Relaxed surfaces of Lu6SiSc5NO17 (Cm)

Miller indices refer to the conventional cell with roughly a = 6.0 Å, b = 10.4 Å, c = 11.9 Å, beta = 89.6°. A slab's termination, or an adsorbate's site, needn't be the most stable one. Unless it was free, the lattice is the bulk crystal's, which may come from another functional.

A (010) slab (12 Lu, 2 N, 34 O, 10 Sc and 2 Si atoms), relaxed in r2SCAN:
60
Lattice="6.0293 0 0 -0.0994 11.9835 0 0 0 24.2302" pbc="T T F"
O 1.236 5.201 7.6
O 1.018 1.243 7.73
Sc 4.72 9.223 7.734
O 4.584 11.254 7.655
O 4.956 7.214 7.837
O 2.81 8.812 7.794
Lu 3.084 0.646 8.049
Sc 1.075 3.246 7.951
Lu 2.887 6.481 8.008
O 3.067 2.97 8.276
Lu 0.019 0.053 9.347
Lu 5.93 5.93 9.376
O 5.875 9.604 9.401
N 5.793 3.565 9.536
O 3.745 5.112 9.527
Sc 1.857 9.252 9.461
O 2.099 11.321 9.491
Si 4.058 3.303 9.597
O 1.745 7.2 9.603
O 4.276 1.391 9.653
O 5.024 7.213 11.031
O 1.006 1.258 11.105
O 3.174 3.117 11.081
Sc 1.009 3.299 11.219
Sc 4.916 9.256 11.201
Lu 3.071 0.441 11.333
Lu 2.945 6.43 11.34
O 2.897 9.023 11.255
O 4.895 11.276 11.329
O 1.059 5.284 11.387
O 4.074 5.284 12.843
Lu 0.056 0.441 12.897
Lu 5.96 6.43 12.89
O 1.88 11.276 12.901
Sc 4.024 3.299 13.011
O 5.912 9.023 12.975
Sc 1.902 9.256 13.029
O 4.021 1.258 13.125
O 0.16 3.117 13.149
O 2.01 7.213 13.2
O 1.261 1.391 14.577
Si 1.044 3.303 14.633
O 4.759 7.2 14.627
N 2.778 3.565 14.695
O 0.73 5.112 14.703
O 5.113 11.321 14.74
Sc 4.872 9.252 14.77
O 2.86 9.604 14.83
Lu 3.034 0.053 14.883
Lu 2.916 5.93 14.854
O 0.053 2.97 15.955
Lu 0.069 0.646 16.181
Lu 5.902 6.481 16.222
Sc 4.089 3.246 16.279
O 1.942 7.214 16.394
O 5.825 8.812 16.437
O 4.033 1.243 16.501
Sc 1.705 9.223 16.496
O 4.251 5.201 16.63
O 1.57 11.254 16.575

A (001) slab (6 Lu, 1 N, 17 O, 5 Sc and 1 Si atoms), relaxed in r2SCAN with the first 12 atoms held:
30
Lattice="6.0131 0 0 -2.9903 5.2168 0 0 0 25.5885" pbc="T T F"
Lu 2.972 5.129 10.463
Lu 2.971 1.665 10.975
Lu -0.033 3.405 10.975
O 0.894 1.543 11.767
O 3.871 3.551 11.765
O 1.156 5.124 11.765
O 2.977 1.661 13.561
O -0.039 3.409 13.561
Sc 0.966 1.668 13.808
Sc 3.972 3.41 13.817
Sc 0.984 5.142 13.817
O 2.989 5.158 14.162
O 2.766 2.011 7.445
O 0.369 3.4 7.445
N 2.855 4.927 7.729
Sc 4.961 1.704 7.772
Sc -0.988 5.152 7.772
Si 1.989 3.433 7.96
O 1.881 3.246 9.612
O 4.904 1.813 9.673
O -0.866 5.156 9.673
O 1.066 1.84 15.746
O 4.068 3.246 15.749
O 0.793 5.143 15.749
Lu 2.983 5.147 16.772
Lu 2.971 1.669 17.058
Lu -0.029 3.407 17.058
O 5.02 1.597 17.737
O 2.019 3.484 17.741
O -1.111 5.149 17.737

A (130) slab (24 Lu, 4 N, 68 O, 20 Sc and 4 Si atoms), relaxed in r2SCAN with the first 42 atoms held:
120
Lattice="10.4337 0 0 -0.0862 11.9836 0 0 0 26.5673" pbc="T T F"
O 1.94 3.046 11.612
N 4.999 3.528 11.649
Lu 5.138 5.888 11.739
Lu 8.631 6.4 11.747
Lu 5.238 0.046 11.772
Lu 1.777 0.485 11.76
Lu 8.713 0.485 11.795
Lu 1.674 6.4 11.751
O 1.671 8.986 11.768
O 8.635 8.986 11.752
O 5.168 9.587 11.771
O 8.658 3.044 12.026
O 3.563 7.186 12.648
O 10.347 11.274 12.63
O 6.772 7.188 12.684
Sc -0.063 9.237 12.771
Sc 3.423 9.237 12.758
Sc 6.897 9.229 12.764
O 3.282 11.273 12.82
O 10.354 7.185 12.934
O 7.045 11.278 12.858
O 8.437 5.028 13.633
O 5.227 1.239 13.666
Sc 5.198 3.26 13.727
O 1.855 5.247 13.665
O 1.658 1.238 13.824
Si 8.708 3.247 13.781
Sc 1.689 3.26 13.781
O 8.856 1.401 13.858
O 5.174 5.246 13.941
O 7.166 3.033 14.619
N 10.226 3.515 14.655
Lu 10.364 5.876 14.745
Lu 0.03 0.033 14.778
Lu 3.506 0.473 14.801
Lu 7.003 0.473 14.767
Lu 3.424 6.387 14.754
Lu 6.9 6.387 14.757
O 3.428 8.973 14.758
O 6.897 8.973 14.774
O -0.04 9.575 14.777
O 3.45 3.031 15.032
O 8.664 1.718 7.631
O 5.195 1.511 7.688
O 8.42 4.831 7.659
O 1.787 5.166 7.735
O 1.673 1.227 7.783
O 5.138 5.355 7.842
Sc 1.577 3.213 7.981
Sc 5.234 3.432 8.107
Si 8.653 3.277 8.158
O 3.4 8.753 8.725
O 6.869 8.764 8.742
Lu 0.106 0.033 8.823
Lu 3.527 0.644 8.837
Lu 6.945 0.666 8.791
Lu 10.358 5.782 8.838
Lu 3.346 6.42 8.774
Lu 6.861 6.47 8.8
O -0.045 9.774 8.762
O 7.106 3.085 8.95
N 10.201 3.474 8.911
O 3.406 3.083 9.1
O 5.139 11.335 9.522
O 8.835 7.152 9.574
Sc 1.678 9.222 9.632
Sc 5.13 9.213 9.618
Sc 8.627 9.257 9.599
O 8.427 11.376 9.65
O 1.454 7.149 9.666
O 1.899 11.326 9.821
O 5.116 7.123 9.942
O 3.205 5.058 10.644
O 7.063 5.286 10.637
O 0.008 1.211 10.652
O 6.856 1.261 10.84
Si 3.471 3.286 10.83
O 3.639 1.435 10.864
Sc -0.017 3.251 10.914
Sc 6.913 3.298 10.97
O 10.378 5.241 10.973
O 8.799 7.212 15.637
O 5.191 11.177 15.575
O 1.53 7.212 15.679
Sc 1.694 9.245 15.729
Sc 5.163 9.188 15.737
Sc 8.643 9.263 15.72
O 1.818 11.258 15.849
O 8.509 11.287 15.831
O 5.155 7.131 15.939
O 3.089 5.169 16.605
O 0.083 1.141 16.654
Si 3.455 3.491 16.743
O 7.163 5.295 16.743
O 6.787 1.16 16.82
Sc -0.017 3.201 16.805
O 3.727 1.056 16.853
Sc 6.907 3.231 16.864
O 10.381 5.276 17.008
O 2.016 2.928 17.393
N 4.988 3.658 17.453
Lu 1.883 0.447 17.717
Lu 5.187 5.922 17.745
Lu 1.628 6.534 17.73
Lu 8.679 6.551 17.725
O 1.7 8.98 17.727
O 8.654 8.978 17.709
O 5.176 9.474 17.739
Lu 5.168 11.848 17.691
Lu 8.711 0.481 17.764
O 8.709 2.746 17.788
O 3.525 7.143 18.72
Sc 3.439 9.16 18.724
Sc 6.922 9.196 18.722
Sc -0.039 9.334 18.704
O -0.045 11.288 18.714
O 6.807 7.197 18.79
O 7.06 11.167 18.84
O 3.302 11.121 18.866
O -0.039 7.332 18.963

A (100) slab (24 Lu, 4 N, 68 O, 20 Sc and 4 Si atoms), relaxed in r2SCAN with the first 43 atoms held:
120
Lattice="10.4056 0 0 0 11.9839 0 0 0 26.6389" pbc="T T F"
N 0 3.542 11.573
Lu 0 0.058 11.82
Lu 3.488 0.498 11.832
Lu 6.917 0.498 11.832
Lu 0 5.901 11.753
Lu 3.467 6.412 11.774
Lu 6.939 6.412 11.774
O 3.459 8.998 11.796
O 6.946 8.998 11.796
O 0 9.6 11.818
O 3.707 3.057 11.915
O 6.699 3.057 11.915
O 5.203 5.042 12.538
O 1.643 1.251 12.762
O 8.762 1.251 12.762
Sc 1.703 3.273 12.78
Si 5.203 3.259 12.835
Sc 8.703 3.273 12.78
O 1.894 5.259 12.878
O 8.512 5.259 12.878
O 5.203 1.413 12.99
O 0 7.189 13.649
O 3.359 11.274 13.731
O 7.046 11.274 13.731
Sc 0 9.229 13.81
Sc 3.476 9.238 13.81
Sc 6.93 9.238 13.81
O 3.634 7.186 13.864
O 6.772 7.186 13.864
O 0 11.277 13.997
N 5.203 3.517 14.588
Lu 5.203 0.033 14.834
Lu 1.714 0.473 14.846
Lu 8.691 0.473 14.846
Lu 5.203 5.876 14.768
Lu 1.736 6.387 14.788
Lu 8.67 6.387 14.788
O 1.743 8.973 14.81
O 8.662 8.973 14.81
O 5.203 9.575 14.832
O 1.496 3.032 14.929
O 8.91 3.032 14.929
O 0 5.017 15.552
O 0 7.353 7.602
O 3.354 11.248 7.741
O 7.052 11.248 7.741
O 3.552 7.278 7.756
O 6.853 7.278 7.756
Sc 3.468 9.279 7.845
Sc 6.937 9.279 7.845
Sc 0 9.362 7.831
O 0 11.325 7.834
N 5.203 3.773 8.728
Lu 5.203 5.989 8.76
Lu 1.726 6.59 8.784
Lu 8.68 6.59 8.784
O 1.726 9.044 8.829
O 8.679 9.044 8.829
O 5.203 9.557 8.847
Lu 1.717 0.497 8.884
Lu 8.689 0.497 8.884
Lu 5.203 11.961 8.866
O 1.439 2.955 9.095
O 8.967 2.955 9.095
O 0 5.159 9.485
O 3.609 1.25 9.725
O 6.797 1.25 9.725
Sc 3.511 3.34 9.678
Sc 6.895 3.34 9.678
Si 0 3.448 9.784
O 3.217 5.371 9.839
O 7.189 5.371 9.839
O 0 1.043 10
O 5.203 7.2 10.653
O 1.925 11.282 10.737
O 8.48 11.282 10.737
Sc 5.203 9.237 10.835
Sc 1.729 9.286 10.835
Sc 8.676 9.286 10.835
O 1.549 7.24 10.853
O 8.857 7.24 10.853
O 5.203 11.273 10.986
Sc 3.469 3.275 15.624
Sc 6.937 3.275 15.624
O 3.577 1.242 15.758
O 6.828 1.242 15.758
Si 0 3.231 15.798
O 3.287 5.249 15.919
O 7.119 5.249 15.919
O 0 1.365 15.988
O 5.203 7.034 16.727
O 1.946 11.314 16.796
O 8.46 11.314 16.796
O 1.499 7.143 16.884
O 8.906 7.143 16.884
Sc 5.203 9.13 16.979
Sc 1.72 9.232 16.956
Sc 8.685 9.232 16.956
O 5.203 11.29 17.176
N 0 3.456 17.527
O 3.69 3.038 17.666
O 6.715 3.038 17.666
Lu 0 5.759 17.711
Lu 0 0.083 17.826
Lu 3.482 0.562 17.78
Lu 6.923 0.562 17.78
Lu 3.365 6.409 17.772
Lu 7.041 6.409 17.772
O 0 9.775 17.838
O 3.45 8.719 17.85
O 6.955 8.719 17.85
Si 5.203 3.231 18.44
Sc 1.765 3.236 18.579
Sc 8.641 3.236 18.579
O 1.685 1.25 18.811
O 8.721 1.25 18.811
O 5.203 4.807 18.789
O 1.848 5.185 18.858
O 8.558 5.185 18.858
O 5.203 1.707 19.064

A (110) slab (12 Lu, 2 N, 34 O, 10 Sc and 2 Si atoms), relaxed in r2SCAN with the first 20 atoms held:
60
Lattice="6.0131 0 0 -0.0498 11.9838 0 0 0 24.3846" pbc="T T F"
O 5.066 1.247 11.247
O 0.894 7.193 11.19
Sc 5.015 3.269 11.292
Lu 2.971 6.4 11.306
O 2.977 8.986 11.321
Sc 0.966 9.233 11.329
Lu 3.006 0.485 11.366
O 2.848 3.043 11.548
O 4.891 5.254 11.473
O 1.052 11.281 11.491
O 1.857 5.025 12.837
O 4.025 11.266 12.945
O 0.259 3.033 13.048
Lu 5.98 6.387 13.046
Lu 0.039 0.473 13.085
Si 2.014 3.242 13.094
O 5.974 8.973 13.069
Sc 3.972 9.229 13.072
O 2.099 1.396 13.228
O 3.871 7.177 13.198
O 5.066 1.743 7.634
O 4.581 4.879 7.554
O 1.292 11.274 7.73
O 3.068 8.825 7.849
Sc 1.163 9.24 7.814
O 0.926 7.219 7.851
Lu 2.997 0.697 8.015
Lu 2.998 6.468 7.959
Si 4.722 3.304 8.124
O 3.082 2.954 8.252
N 5.807 3.603 9.443
O 3.892 11.375 9.412
O 2.137 5.322 9.524
Lu -0.025 5.951 9.492
Sc 4.016 9.26 9.524
O 0.035 9.6 9.52
O 4.176 7.189 9.559
Lu 0.029 11.98 9.551
O 1.821 1.243 9.669
Sc 1.836 3.306 9.722
N 2.86 3.524 14.61
O 4.852 1.207 14.707
O 1.21 7.186 14.689
Sc 4.94 3.255 14.76
O 5.181 5.291 14.835
Sc 1.05 9.241 14.845
O 0.839 11.291 14.821
Lu 2.994 5.903 14.923
O 3.066 9.571 14.891
Lu 3.042 0.016 14.994
Lu 5.99 0.582 16.383
Sc 1.819 3.213 16.399
Lu 0.061 6.519 16.356
O 5.881 2.823 16.461
O 3.974 7.201 16.509
O 0.12 8.803 16.515
O 2.053 1.197 16.558
Sc 4.198 9.187 16.574
O 1.715 5.201 16.694
O 4.31 11.198 16.716
